Relaxed surfaces of Hf3Nb3Mo3C8 (P31m)

Miller indices refer to the conventional cell with roughly a = 5.5 Å, c = 7.8 Å. A slab's termination, or an adsorbate's site, needn't be the most stable one. Unless it was free, the lattice is the bulk crystal's, which may come from another functional.

A (11-22) slab (32 C, 12 Hf, 12 Mo and 12 Nb atoms), relaxed in r2SCAN with the first 34 atoms held:
68
Lattice="9.4944 0 0 0 9.4888 0 0 0 21.8517" pbc="T T F"
Nb 1.673 4.772 9.737
Nb 7.821 4.772 9.737
Mo 4.747 7.891 9.746
Hf 1.582 1.565 9.833
Hf 4.747 1.595 9.811
Hf 7.912 1.565 9.833
C 0 3.242 9.772
C 3.17 3.237 9.765
C 6.325 3.237 9.765
C 3.165 6.366 9.792
C 6.33 6.366 9.792
Mo 1.644 7.952 9.833
Mo 7.851 7.952 9.833
C 0 9.409 9.849
Nb 4.747 4.863 9.866
C 3.185 9.429 9.877
C 6.31 9.429 9.877
Hf 0 3.179 12.048
C 1.577 4.82 12.002
C 4.747 4.825 12.009
C 7.917 4.82 12.002
Nb 3.074 6.355 11.974
Nb 6.42 6.355 11.974
C 1.582 7.949 12.03
C 7.912 7.949 12.03
Mo 0 9.474 11.983
Mo 3.104 0.047 12.07
Mo 6.391 0.047 12.07
C 1.562 1.524 12.114
C 4.747 1.504 12.086
C 7.932 1.524 12.114
Hf 3.165 3.148 12.07
Hf 6.33 3.148 12.07
Nb 0 6.446 12.103
C 1.599 1.675 7.51
C 4.747 1.702 7.456
C 7.896 1.675 7.51
C 1.632 4.817 7.459
C 7.862 4.817 7.459
C 4.747 7.773 7.514
Nb 3.069 3.149 7.643
Nb 6.425 3.149 7.643
C 1.578 7.857 7.564
C 7.917 7.857 7.564
Hf 3.182 9.485 7.615
Hf 6.312 9.485 7.615
Nb 0 3.301 7.673
Hf 0 9.462 7.652
Mo 0 6.314 7.8
Mo 3.028 6.453 7.791
Mo 6.466 6.453 7.791
Mo 4.747 1.481 14.101
Mo 1.708 1.66 14.135
Mo 7.787 1.66 14.135
Nb 1.704 7.92 14.129
Nb 7.791 7.92 14.129
Nb 4.747 8.005 14.126
Hf 4.747 4.78 14.214
Hf 1.57 4.757 14.264
Hf 7.924 4.757 14.264
C 3.158 6.426 14.301
C 6.336 6.426 14.301
C 0 6.478 14.327
C 3.143 0.05 14.384
C 6.352 0.05 14.384
C 0 3.004 14.393
C 3.141 3.091 14.368
C 6.353 3.091 14.368

A (11-22) slab (32 C, 12 Hf, 12 Mo and 12 Nb atoms), relaxed in r2SCAN with the first 34 atoms held:
68
Lattice="9.4944 0 0 0 9.4888 0 0 0 21.8517" pbc="T T F"
C 4.747 1.702 6.206
C 1.632 4.817 6.209
C 7.862 4.817 6.209
C 1.599 1.675 6.26
C 7.896 1.675 6.26
C 4.747 7.773 6.264
C 1.578 7.857 6.314
C 7.917 7.857 6.314
Nb 3.069 3.149 6.393
Nb 6.425 3.149 6.393
Nb 0 3.301 6.423
Hf 0 9.462 6.402
Hf 3.182 9.485 6.365
Hf 6.312 9.485 6.365
Mo 3.028 6.453 6.541
Mo 6.466 6.453 6.541
Mo 0 6.314 6.55
C 0 3.242 8.522
C 3.17 3.237 8.515
C 6.325 3.237 8.515
Nb 1.673 4.772 8.487
Nb 7.821 4.772 8.487
C 3.165 6.366 8.542
C 6.33 6.366 8.542
Mo 4.747 7.891 8.496
Hf 1.582 1.565 8.583
Hf 4.747 1.595 8.561
Hf 7.912 1.565 8.583
Nb 4.747 4.863 8.616
Mo 1.644 7.952 8.583
Mo 7.851 7.952 8.583
C 0 9.409 8.599
C 3.185 9.429 8.627
C 6.31 9.429 8.627
Nb 3.146 6.396 10.71
Nb 6.349 6.396 10.71
Mo 0 9.408 10.653
C 4.747 1.532 10.827
Hf 0 3.228 10.758
Hf 3.167 3.208 10.757
Hf 6.327 3.208 10.757
C 1.582 4.834 10.8
C 4.747 4.822 10.789
C 7.912 4.834 10.8
Nb 0 6.425 10.826
C 1.591 7.963 10.791
C 7.904 7.963 10.791
Mo 3.158 9.472 10.785
Mo 6.336 9.472 10.785
C 1.587 1.537 10.872
C 7.908 1.537 10.872
Mo 4.747 1.508 12.815
Mo 1.719 1.672 12.849
Mo 7.776 1.672 12.849
Nb 1.71 7.915 12.878
Nb 7.785 7.915 12.878
Nb 4.747 8.02 12.855
Hf 1.575 4.762 13.016
Hf 4.747 4.781 12.974
Hf 7.92 4.762 13.016
C 3.137 0.064 13.109
C 6.357 0.064 13.109
C 0 3.006 13.125
C 3.149 3.099 13.085
C 6.345 3.099 13.085
C 3.157 6.436 13.062
C 6.337 6.436 13.062
C 0 6.482 13.063

A (11-22) slab (32 C, 12 Hf, 12 Mo and 12 Nb atoms), relaxed in r2SCAN with the first 34 atoms held:
68
Lattice="9.4944 0 0 0 9.4888 0 0 0 21.8517" pbc="T T F"
C 3.143 0.05 6.218
C 6.352 0.05 6.218
C 0 3.004 6.209
C 3.141 3.091 6.234
C 6.353 3.091 6.234
Hf 1.57 4.757 6.338
Hf 7.924 4.757 6.338
C 3.158 6.426 6.301
C 6.336 6.426 6.301
C 0 6.478 6.274
Hf 4.747 4.78 6.387
Mo 4.747 1.481 6.501
Mo 1.708 1.66 6.467
Mo 7.787 1.66 6.467
Nb 1.704 7.92 6.473
Nb 7.791 7.92 6.473
Nb 4.747 8.005 6.476
Mo 3.104 0.047 8.532
Mo 6.391 0.047 8.532
C 1.562 1.524 8.487
C 4.747 1.504 8.516
C 7.932 1.524 8.487
Hf 3.165 3.148 8.532
Hf 6.33 3.148 8.532
Nb 0 6.446 8.499
Hf 0 3.179 8.553
C 1.577 4.82 8.599
C 4.747 4.825 8.592
C 7.917 4.82 8.599
Nb 3.074 6.355 8.627
Nb 6.42 6.355 8.627
C 1.582 7.949 8.572
C 7.912 7.949 8.572
Mo 0 9.474 8.618
Hf 1.59 1.534 10.736
Hf 4.747 1.514 10.722
Hf 7.905 1.534 10.736
Nb 4.747 4.807 10.703
Mo 1.473 7.85 10.72
Mo 8.021 7.85 10.72
C 0 3.201 10.835
C 3.16 3.207 10.849
C 6.334 3.207 10.849
Nb 1.568 4.838 10.8
Nb 7.926 4.838 10.8
C 3.148 6.384 10.805
C 6.346 6.384 10.805
C 0 9.432 10.779
C 3.167 9.371 10.758
C 6.327 9.371 10.758
Mo 4.747 7.877 10.886
Mo 0 6.302 12.781
Mo 3.013 6.428 12.788
Mo 6.481 6.428 12.788
Nb 3.071 3.127 12.921
Nb 6.423 3.127 12.921
Nb 0 3.273 12.907
C 1.57 7.831 13.023
C 7.924 7.831 13.023
Hf 0 9.459 12.96
Hf 3.179 9.459 12.976
Hf 6.316 9.459 12.976
C 1.597 1.654 13.066
C 4.747 1.682 13.132
C 7.898 1.654 13.066
C 1.633 4.792 13.107
C 7.861 4.792 13.107
C 4.747 7.748 13.07

A (11-22) slab with H added as an adsorbate (32 C, 1 H, 12 Hf, 12 Mo and 12 Nb atoms), relaxed in r2SCAN with the first 34 atoms held:
69
Lattice="0 9.4888 0 -9.4944 0 0 0 0 21.8517" pbc="T T F"
C -6.352 0.05 6.218
C -3.143 0.05 6.218
C 0 3.004 6.209
C -6.353 3.091 6.234
C -3.141 3.091 6.234
Hf -7.924 4.757 6.338
Hf -1.57 4.757 6.338
C -6.336 6.426 6.301
C -3.158 6.426 6.301
C 0 6.478 6.274
Hf -4.747 4.78 6.387
Mo -4.747 1.481 6.501
Mo -7.787 1.66 6.467
Mo -1.708 1.66 6.467
Nb -7.791 7.92 6.473
Nb -1.704 7.92 6.473
Nb -4.747 8.005 6.476
Mo -6.391 0.047 8.532
Mo -3.104 0.047 8.532
C -7.932 1.524 8.487
C -4.747 1.504 8.516
C -1.562 1.524 8.487
Hf -6.33 3.148 8.532
Hf -3.165 3.148 8.532
Nb 0 6.446 8.499
Hf 0 3.179 8.553
C -7.917 4.82 8.599
C -4.747 4.825 8.592
C -1.577 4.82 8.599
Nb -6.42 6.355 8.627
Nb -3.074 6.355 8.627
C -7.912 7.949 8.572
C -1.582 7.949 8.572
Mo 0 9.474 8.618
Hf -7.905 1.538 10.739
Hf -4.747 1.512 10.718
Hf -1.589 1.538 10.739
Nb -4.747 4.808 10.701
Mo -8.02 7.855 10.72
Mo -1.474 7.855 10.72
C -6.336 3.21 10.848
C -3.158 3.21 10.848
C 0 3.201 10.839
Nb -7.929 4.843 10.8
Nb -1.565 4.843 10.8
C -6.346 6.387 10.807
C -3.148 6.387 10.808
C -6.33 9.376 10.763
C -3.164 9.377 10.763
C 0 9.434 10.781
Mo -4.747 7.881 10.882
Mo -0.001 6.305 12.783
Mo -6.474 6.431 12.79
Mo -3.02 6.432 12.79
Nb -6.414 3.144 12.916
Nb -3.08 3.144 12.916
Nb 0 3.269 12.911
H -4.748 4.727 12.905
C -7.922 7.831 13.03
C -1.573 7.831 13.031
Hf -6.319 9.47 12.979
Hf -3.175 9.47 12.979
Hf 0 9.462 12.963
C -7.901 1.653 13.066
C -4.747 1.675 13.125
C -1.593 1.653 13.066
C -7.87 4.794 13.102
C -1.624 4.794 13.102
C -4.747 7.772 13.061

A (11-22) slab with H added as an adsorbate (32 C, 1 H, 12 Hf, 12 Mo and 12 Nb atoms), relaxed in r2SCAN with the first 34 atoms held:
69
Lattice="0 9.4888 0 -9.4944 0 0 0 0 21.8517" pbc="T T F"
C -4.747 1.702 6.206
C -7.862 4.817 6.209
C -1.632 4.817 6.209
C -7.896 1.675 6.26
C -1.599 1.675 6.26
C -4.747 7.773 6.264
C -7.917 7.857 6.314
C -1.578 7.857 6.314
Nb -6.425 3.149 6.393
Nb -3.069 3.149 6.393
Nb 0 3.301 6.423
Hf -6.312 9.485 6.365
Hf -3.182 9.485 6.365
Hf 0 9.462 6.402
Mo -6.466 6.453 6.541
Mo -3.028 6.453 6.541
Mo 0 6.314 6.55
C -6.325 3.237 8.515
C -3.17 3.237 8.515
C 0 3.242 8.522
Nb -7.821 4.772 8.487
Nb -1.673 4.772 8.487
C -6.33 6.366 8.542
C -3.165 6.366 8.542
Mo -4.747 7.891 8.496
Hf -7.912 1.565 8.583
Hf -4.747 1.595 8.561
Hf -1.582 1.565 8.583
Nb -4.747 4.863 8.616
Mo -7.851 7.952 8.583
Mo -1.644 7.952 8.583
C -6.31 9.429 8.627
C -3.185 9.429 8.627
C 0 9.409 8.599
Nb -6.351 6.396 10.705
Nb -3.144 6.396 10.705
Mo -0.001 9.45 10.684
C -4.747 1.535 10.825
Hf -6.327 3.208 10.76
Hf -3.167 3.208 10.76
Hf 0 3.228 10.757
C -7.912 4.834 10.8
C -4.747 4.822 10.79
C -1.583 4.834 10.8
Nb 0 6.426 10.81
C -7.902 7.968 10.791
C -1.593 7.967 10.792
Mo -6.339 9.483 10.784
Mo -3.155 9.484 10.784
C -7.904 1.547 10.867
C -1.591 1.547 10.867
Mo -4.747 1.498 12.815
Mo -7.785 1.664 12.85
Mo -1.71 1.664 12.85
Nb -7.798 7.927 12.865
Nb -1.698 7.926 12.865
Nb -4.748 8.004 12.859
H 0 9.471 12.874
Hf -7.917 4.769 13.013
Hf -4.748 4.781 12.979
Hf -1.577 4.768 13.013
C -0.001 6.467 13.041
C -6.349 0.061 13.1
C -3.145 0.061 13.1
C -0.001 3.031 13.115
C -6.346 3.094 13.086
C -3.148 3.094 13.086
C -6.333 6.429 13.07
C -3.162 6.428 13.07

A (11-22) slab with N added as an adsorbate (32 C, 12 Hf, 12 Mo, 1 N and 12 Nb atoms), relaxed in r2SCAN with the first 34 atoms held:
69
Lattice="0 9.4888 0 -9.4944 0 0 0 0 21.8517" pbc="T T F"
C -6.352 0.05 6.218
C -3.143 0.05 6.218
C 0 3.004 6.209
C -6.353 3.091 6.234
C -3.141 3.091 6.234
Hf -7.924 4.757 6.338
Hf -1.57 4.757 6.338
C -6.336 6.426 6.301
C -3.158 6.426 6.301
C 0 6.478 6.274
Hf -4.747 4.78 6.387
Mo -4.747 1.481 6.501
Mo -7.787 1.66 6.467
Mo -1.708 1.66 6.467
Nb -7.791 7.92 6.473
Nb -1.704 7.92 6.473
Nb -4.747 8.005 6.476
Mo -6.391 0.047 8.532
Mo -3.104 0.047 8.532
C -7.932 1.524 8.487
C -4.747 1.504 8.516
C -1.562 1.524 8.487
Hf -6.33 3.148 8.532
Hf -3.165 3.148 8.532
Nb 0 6.446 8.499
Hf 0 3.179 8.553
C -7.917 4.82 8.599
C -4.747 4.825 8.592
C -1.577 4.82 8.599
Nb -6.42 6.355 8.627
Nb -3.074 6.355 8.627
C -7.912 7.949 8.572
C -1.582 7.949 8.572
Mo 0 9.474 8.618
Hf -7.908 1.531 10.746
Hf -4.747 1.493 10.711
Hf -1.586 1.531 10.746
Mo -8.032 7.853 10.724
Mo -1.462 7.854 10.724
C -6.331 3.217 10.848
C -3.162 3.217 10.848
C 0.001 3.191 10.843
Nb -7.952 4.846 10.793
Nb -4.746 4.846 10.766
Nb -1.542 4.845 10.793
C -6.363 6.39 10.789
C -3.129 6.391 10.789
C -6.335 9.367 10.77
C -3.159 9.367 10.769
C 0.001 9.433 10.797
Mo -4.748 7.885 10.888
Mo -6.518 6.342 12.771
Mo -2.978 6.343 12.771
Mo 0.001 6.285 12.768
Nb -6.346 3.219 12.899
Nb -3.148 3.22 12.9
Nb 0.001 3.235 12.917
N -4.747 4.736 12.998
C -7.912 7.821 13.043
C -4.745 7.792 12.995
C -1.581 7.82 13.043
Hf 0 9.442 12.988
Hf -6.335 9.468 12.982
Hf -3.158 9.469 12.981
C -7.897 1.639 13.071
C -4.746 1.639 13.085
C -1.597 1.64 13.07
C -7.911 4.776 13.097
C -1.583 4.776 13.096

A (11-22) slab with N added as an adsorbate (32 C, 12 Hf, 12 Mo, 1 N and 12 Nb atoms), relaxed in r2SCAN with the first 34 atoms held:
69
Lattice="0 9.4888 0 -9.4944 0 0 0 0 21.8517" pbc="T T F"
C -4.747 1.702 6.206
C -7.862 4.817 6.209
C -1.632 4.817 6.209
C -7.896 1.675 6.26
C -1.599 1.675 6.26
C -4.747 7.773 6.264
C -7.917 7.857 6.314
C -1.578 7.857 6.314
Nb -6.425 3.149 6.393
Nb -3.069 3.149 6.393
Nb 0 3.301 6.423
Hf -6.312 9.485 6.365
Hf -3.182 9.485 6.365
Hf 0 9.462 6.402
Mo -6.466 6.453 6.541
Mo -3.028 6.453 6.541
Mo 0 6.314 6.55
C -6.325 3.237 8.515
C -3.17 3.237 8.515
C 0 3.242 8.522
Nb -7.821 4.772 8.487
Nb -1.673 4.772 8.487
C -6.33 6.366 8.542
C -3.165 6.366 8.542
Mo -4.747 7.891 8.496
Hf -7.912 1.565 8.583
Hf -4.747 1.595 8.561
Hf -1.582 1.565 8.583
Nb -4.747 4.863 8.616
Mo -7.851 7.952 8.583
Mo -1.644 7.952 8.583
C -6.31 9.429 8.627
C -3.185 9.429 8.627
C 0 9.409 8.599
Nb -6.347 6.407 10.716
Nb -3.147 6.408 10.716
C -4.747 1.538 10.817
Hf -6.323 3.219 10.761
Hf -3.171 3.219 10.761
Hf 0 3.251 10.759
C -7.91 4.843 10.803
C -4.747 4.83 10.801
C -1.584 4.843 10.803
Nb 0 6.437 10.815
C -7.9 7.978 10.782
C -1.594 7.979 10.783
Mo -9.493 9.487 10.809
Mo -6.321 9.476 10.778
Mo -3.175 9.475 10.778
C -7.889 1.562 10.853
C -1.605 1.562 10.854
Mo -4.748 1.487 12.805
Mo -7.792 1.62 12.837
Mo -1.702 1.621 12.837
Nb -4.747 7.991 12.859
Nb -7.85 8.059 12.854
Nb -1.644 8.059 12.854
Hf -7.908 4.787 13.015
Hf -4.747 4.789 12.995
Hf -1.586 4.787 13.015
C 0 6.431 12.964
C -6.314 0.075 13.099
C -3.18 0.075 13.099
C -6.365 3.097 13.094
C -3.13 3.098 13.094
C 0 3.071 13.097
C -6.338 6.443 13.069
C -3.157 6.443 13.069
N 0 9.481 13.067

A (11-22) slab (32 C, 12 Hf, 12 Mo and 12 Nb atoms), relaxed in HSE06+D4 with the first 34 atoms held:
68
Lattice="0 9.4888 0 -9.4944 0 0 0 0 21.8517" pbc="T T F"
C -6.352 0.05 6.218
C -3.143 0.05 6.218
C 0 3.004 6.209
C -6.353 3.091 6.234
C -3.141 3.091 6.234
Hf -7.924 4.757 6.338
Hf -1.57 4.757 6.338
C -6.336 6.426 6.301
C -3.158 6.426 6.301
C 0 6.478 6.274
Hf -4.747 4.78 6.387
Mo -4.747 1.481 6.501
Mo -7.787 1.66 6.467
Mo -1.708 1.66 6.467
Nb -7.791 7.92 6.473
Nb -1.704 7.92 6.473
Nb -4.747 8.005 6.476
Mo -6.391 0.047 8.532
Mo -3.104 0.047 8.532
C -7.932 1.524 8.487
C -4.747 1.504 8.516
C -1.562 1.524 8.487
Hf -6.33 3.148 8.532
Hf -3.165 3.148 8.532
Nb 0 6.446 8.499
Hf 0 3.179 8.553
C -7.917 4.82 8.599
C -4.747 4.825 8.592
C -1.577 4.82 8.599
Nb -6.42 6.355 8.627
Nb -3.074 6.355 8.627
C -7.912 7.949 8.572
C -1.582 7.949 8.572
Mo 0 9.474 8.618
Hf -7.902 1.525 10.707
Hf -4.747 1.509 10.695
Hf -1.593 1.525 10.707
Nb -4.747 4.816 10.677
Mo -8.033 7.852 10.683
Mo -1.461 7.852 10.683
C -6.325 9.361 10.719
C -3.17 9.361 10.719
C 0 9.427 10.741
C -6.333 3.215 10.826
C -3.161 3.215 10.826
C 0 3.209 10.811
Nb -7.923 4.847 10.769
Nb -1.572 4.847 10.769
C -6.353 6.394 10.768
C -3.142 6.394 10.768
Mo -4.747 7.877 10.831
Mo 0 6.295 12.714
Mo -6.484 6.428 12.726
Mo -3.011 6.428 12.726
Nb -6.433 3.127 12.873
Nb -3.061 3.127 12.873
Nb 0 3.281 12.855
Hf -6.314 9.454 12.923
Hf -3.18 9.454 12.923
Hf 0 9.453 12.913
C -7.898 1.664 13.016
C -1.597 1.664 13.016
C -7.864 4.792 13.043
C -1.631 4.792 13.043
C -4.747 7.74 12.992
C -7.921 7.82 12.957
C -1.573 7.82 12.957
C -4.747 1.693 13.08

A (11-22) slab with H added as an adsorbate (32 C, 1 H, 12 Hf, 12 Mo and 12 Nb atoms), relaxed in HSE06+D4 with the first 34 atoms held:
69
Lattice="0 9.4888 0 -9.4944 0 0 0 0 21.8517" pbc="T T F"
C -6.352 0.05 6.218
C -3.143 0.05 6.218
C 0 3.004 6.209
C -6.353 3.091 6.234
C -3.141 3.091 6.234
Hf -7.924 4.757 6.338
Hf -1.57 4.757 6.338
C -6.336 6.426 6.301
C -3.158 6.426 6.301
C 0 6.478 6.274
Hf -4.747 4.78 6.387
Mo -4.747 1.481 6.501
Mo -7.787 1.66 6.467
Mo -1.708 1.66 6.467
Nb -7.791 7.92 6.473
Nb -1.704 7.92 6.473
Nb -4.747 8.005 6.476
Mo -6.391 0.047 8.532
Mo -3.104 0.047 8.532
C -7.932 1.524 8.487
C -4.747 1.504 8.516
C -1.562 1.524 8.487
Hf -6.33 3.148 8.532
Hf -3.165 3.148 8.532
Nb 0 6.446 8.499
Hf 0 3.179 8.553
C -7.917 4.82 8.599
C -4.747 4.825 8.592
C -1.577 4.82 8.599
Nb -6.42 6.355 8.627
Nb -3.074 6.355 8.627
C -7.912 7.949 8.572
C -1.582 7.949 8.572
Mo 0 9.474 8.618
Hf -7.903 1.527 10.709
Hf -4.747 1.505 10.69
Hf -1.591 1.527 10.709
Nb -4.747 4.814 10.678
Mo -8.041 7.852 10.683
Mo -1.454 7.852 10.683
C -6.327 9.361 10.722
C -3.167 9.361 10.722
C 0 9.43 10.746
C -6.336 3.215 10.824
C -3.158 3.215 10.824
C 0 3.205 10.815
Nb -7.925 4.848 10.769
Nb -1.57 4.848 10.769
C -6.357 6.396 10.772
C -3.138 6.396 10.772
Mo -4.747 7.873 10.831
Mo -0.001 6.292 12.717
Mo -6.473 6.426 12.728
Mo -3.021 6.427 12.728
Nb -6.424 3.143 12.865
Nb -3.071 3.143 12.865
Nb 0 3.274 12.859
H -4.748 4.734 12.855
Hf -6.318 9.461 12.923
Hf -3.176 9.461 12.924
Hf 0 9.456 12.917
C -7.9 1.659 13.015
C -1.594 1.659 13.015
C -7.876 4.788 13.038
C -1.618 4.788 13.038
C -7.918 7.814 12.964
C -4.747 7.765 12.981
C -1.576 7.815 12.965
C -4.747 1.679 13.075

A (11-22) slab with N added as an adsorbate (32 C, 12 Hf, 12 Mo, 1 N and 12 Nb atoms), relaxed in HSE06+D4 with the first 34 atoms held:
69
Lattice="0 9.4888 0 -9.4944 0 0 0 0 21.8517" pbc="T T F"
C -6.352 0.05 6.218
C -3.143 0.05 6.218
C 0 3.004 6.209
C -6.353 3.091 6.234
C -3.141 3.091 6.234
Hf -7.924 4.757 6.338
Hf -1.57 4.757 6.338
C -6.336 6.426 6.301
C -3.158 6.426 6.301
C 0 6.478 6.274
Hf -4.747 4.78 6.387
Mo -4.747 1.481 6.501
Mo -7.787 1.66 6.467
Mo -1.708 1.66 6.467
Nb -7.791 7.92 6.473
Nb -1.704 7.92 6.473
Nb -4.747 8.005 6.476
Mo -6.391 0.047 8.532
Mo -3.104 0.047 8.532
C -7.932 1.524 8.487
C -4.747 1.504 8.516
C -1.562 1.524 8.487
Hf -6.33 3.148 8.532
Hf -3.165 3.148 8.532
Nb 0 6.446 8.499
Hf 0 3.179 8.553
C -7.917 4.82 8.599
C -4.747 4.825 8.592
C -1.577 4.82 8.599
Nb -6.42 6.355 8.627
Nb -3.074 6.355 8.627
C -7.912 7.949 8.572
C -1.582 7.949 8.572
Mo 0 9.474 8.618
Hf -7.906 1.521 10.717
Hf -4.747 1.484 10.685
Hf -1.588 1.521 10.717
Nb -4.747 4.868 10.74
Mo -8.054 7.853 10.688
Mo -1.443 7.854 10.689
C -6.335 9.354 10.732
C -3.16 9.354 10.731
C -6.331 3.227 10.823
C -3.164 3.227 10.823
C 0 3.199 10.818
Nb -7.948 4.853 10.762
Nb -1.547 4.853 10.762
C -6.376 6.4 10.752
C -3.119 6.4 10.752
Mo -4.749 7.882 10.846
C 0 9.43 10.764
Mo -6.525 6.341 12.711
Mo -2.971 6.34 12.711
Mo 0 6.28 12.702
Nb -6.349 3.231 12.846
Nb -3.146 3.231 12.846
Nb 0 3.247 12.864
C -4.747 7.787 12.924
Hf 0 9.443 12.945
Hf -6.336 9.469 12.931
Hf -3.159 9.468 12.931
C -7.895 1.653 13.024
C -4.747 1.652 13.031
C -1.6 1.653 13.024
N -4.747 4.735 12.95
C -7.914 4.778 13.03
C -1.581 4.777 13.029
C -7.911 7.811 12.978
C -1.584 7.81 12.978
